Relaxed surfaces of Pt6ZnIn (Fm-3m)

Miller indices refer to the conventional cell with roughly a = 7.9 Å. A slab's termination, or an adsorbate's site, needn't be the most stable one. Unless it was free, the lattice is the bulk crystal's, which may come from another functional.

A (111) slab (3 In, 18 Pt and 3 Zn atoms), relaxed in r2SCAN with the first 8 atoms held:
24
Lattice="5.5984 0 0 -2.7992 4.8484 0 0 0 25.7678" pbc="T T F"
In 0 0 11.741
Pt 2.799 0 11.741
Pt -1.4 2.424 11.741
Pt 1.4 2.424 11.741
Pt 0 1.616 14.027
Zn 2.799 1.616 14.027
Pt -1.4 4.04 14.027
Pt 1.4 4.04 14.027
In 2.799 1.616 6.927
Pt 0 1.638 7.289
Pt -1.38 4.029 7.289
Pt 1.38 4.029 7.289
Pt 1.417 0.818 9.479
Pt 4.181 0.818 9.479
Zn 0 3.232 9.501
Pt 2.799 3.212 9.479
Pt 1.398 0.807 16.28
Pt 4.201 0.807 16.28
In 0 3.232 16.326
Pt 2.799 3.234 16.28
Zn 0 0 18.52
Pt 2.799 0.007 18.566
Pt 1.406 2.42 18.566
Pt 4.192 2.42 18.566

A (110) slab (4 In, 24 Pt and 4 Zn atoms), relaxed in r2SCAN:
32
Lattice="5.5984 0 0 0 7.9174 0 0 0 25.5369" pbc="T T F"
Pt 1.373 1.885 7.494
Pt 4.225 1.885 7.494
In 0 4.164 8.262
Pt 2.799 3.968 8.644
Pt 2.799 7.815 8.594
Zn 0 7.857 8.652
Pt 1.385 5.914 9.887
Pt 4.213 5.914 9.887
Pt 1.392 2.033 10.093
Pt 4.206 2.033 10.093
In 2.799 7.894 11.343
Pt 0 0.009 11.365
Pt 0 3.985 11.367
Zn 2.799 4.009 11.39
Pt 1.388 5.946 12.74
Pt 4.211 5.946 12.74
Pt 1.412 1.987 12.797
Pt 4.187 1.987 12.797
Zn 0 0.05 14.147
Pt 2.799 0.027 14.17
In 0 3.936 14.193
Pt 2.799 3.968 14.172
Pt 1.407 5.992 15.444
Pt 4.191 5.992 15.444
Pt 1.414 1.955 15.65
Pt 4.184 1.955 15.65
Pt 0 0.009 16.893
Pt 0 3.856 16.943
Zn 2.799 3.898 16.885
In 2.799 0.205 17.275
Pt 1.426 5.844 18.042
Pt 4.172 5.844 18.042

A (331) slab (6 In, 36 Pt and 6 Zn atoms), relaxed in r2SCAN with the first 24 atoms held:
48
Lattice="5.5984 0 0 2.7992 12.2015 0 0 0 26.1464" pbc="T T F"
Zn 2.799 4.495 10.803
Pt 5.598 4.495 10.803
Pt 4.199 10.596 10.803
Pt 6.998 10.596 10.803
In 2.799 0.642 11.711
Pt 5.598 0.642 11.711
Pt 4.199 6.743 11.711
Pt 6.998 6.743 11.711
Pt 1.4 2.89 12.619
Pt 4.199 2.89 12.619
Pt 2.799 8.991 12.619
Zn 5.598 8.991 12.619
Pt 2.799 5.137 13.527
In 5.598 5.137 13.527
Pt 4.199 11.238 13.527
Pt 6.998 11.238 13.527
Pt 2.799 1.284 14.435
Zn 5.598 1.284 14.435
Pt 4.199 7.385 14.435
Pt 6.998 7.385 14.435
Pt 1.4 3.532 15.344
Pt 4.199 3.532 15.344
In 2.799 9.633 15.344
Pt 5.598 9.633 15.344
Pt 1.373 1.631 7.492
Pt 4.225 1.631 7.492
In 5.598 4.067 7.791
Pt 2.799 3.916 8.188
Pt 5.598 12.139 9.049
Pt 1.422 6.096 9.078
Pt 4.176 6.096 9.078
Zn 2.799 12.164 9.074
In 2.799 8.465 9.631
Pt 1.384 2.302 9.989
Pt 4.214 2.302 9.989
Pt 5.598 8.369 9.976
Pt 4.213 11.888 16.138
Pt 6.984 11.888 16.138
Pt 5.598 5.737 16.246
Zn 2.799 5.77 16.203
Pt 5.598 1.909 17.058
Pt 4.203 7.939 17.114
Pt 6.994 7.939 17.114
In 2.799 2.159 17.357
Pt 2.799 10.084 18.019
Zn 5.598 10.09 18.016
Pt 1.427 0.084 18.682
Pt 4.172 0.084 18.682

A (211) slab (7 In, 42 Pt and 7 Zn atoms), relaxed in r2SCAN with the first 24 atoms held:
56
Lattice="5.5984 0 0 0 13.7133 0 0 0 24.8448" pbc="T T F"
Zn 0 0 10.402
Pt 2.799 0 10.402
In 0 6.857 10.402
Pt 2.799 6.857 10.402
Pt 1.4 4.571 11.21
Pt 4.199 4.571 11.21
Pt 1.4 11.428 11.21
Pt 4.199 11.428 11.21
Pt 0 2.286 12.018
In 2.799 2.286 12.018
Pt 0 9.142 12.018
Zn 2.799 9.142 12.018
Pt 1.4 0 12.826
Pt 4.199 0 12.826
Pt 1.4 6.857 12.826
Pt 4.199 6.857 12.826
Zn 0 4.571 13.635
Pt 2.799 4.571 13.635
In 0 11.428 13.635
Pt 2.799 11.428 13.635
Pt 1.4 2.286 14.443
Pt 4.199 2.286 14.443
Pt 1.4 9.142 14.443
Pt 4.199 9.142 14.443
In 0 2.32 7.072
Pt 2.799 2.241 7.347
Pt 2.799 8.932 7.349
Zn 0 8.988 7.456
Pt 1.388 6.753 8.027
Pt 4.211 6.753 8.027
Pt 1.349 0.024 8.088
Pt 4.25 0.024 8.088
In 2.799 11.435 8.293
Pt 0 4.545 8.707
Zn 2.799 4.561 8.67
Pt 0 11.454 8.763
Pt 1.382 2.337 9.629
Pt 4.217 2.337 9.629
Pt 1.412 9.21 9.655
Pt 4.186 9.21 9.655
Zn 2.799 13.676 15.146
Pt 0 6.803 15.173
In 2.799 6.814 15.228
Pt 0 13.704 15.16
Pt 1.371 4.534 16.077
Pt 4.227 4.534 16.077
Pt 1.391 11.406 16.125
Pt 4.207 11.406 16.125
Pt 2.799 2.318 16.803
Zn 0 9.239 16.812
Pt 2.799 9.235 16.844
In 0 2.441 17.24
Pt 1.425 0.079 17.38
Pt 4.174 0.079 17.38
Pt 1.364 7.06 17.483
Pt 4.234 7.06 17.483
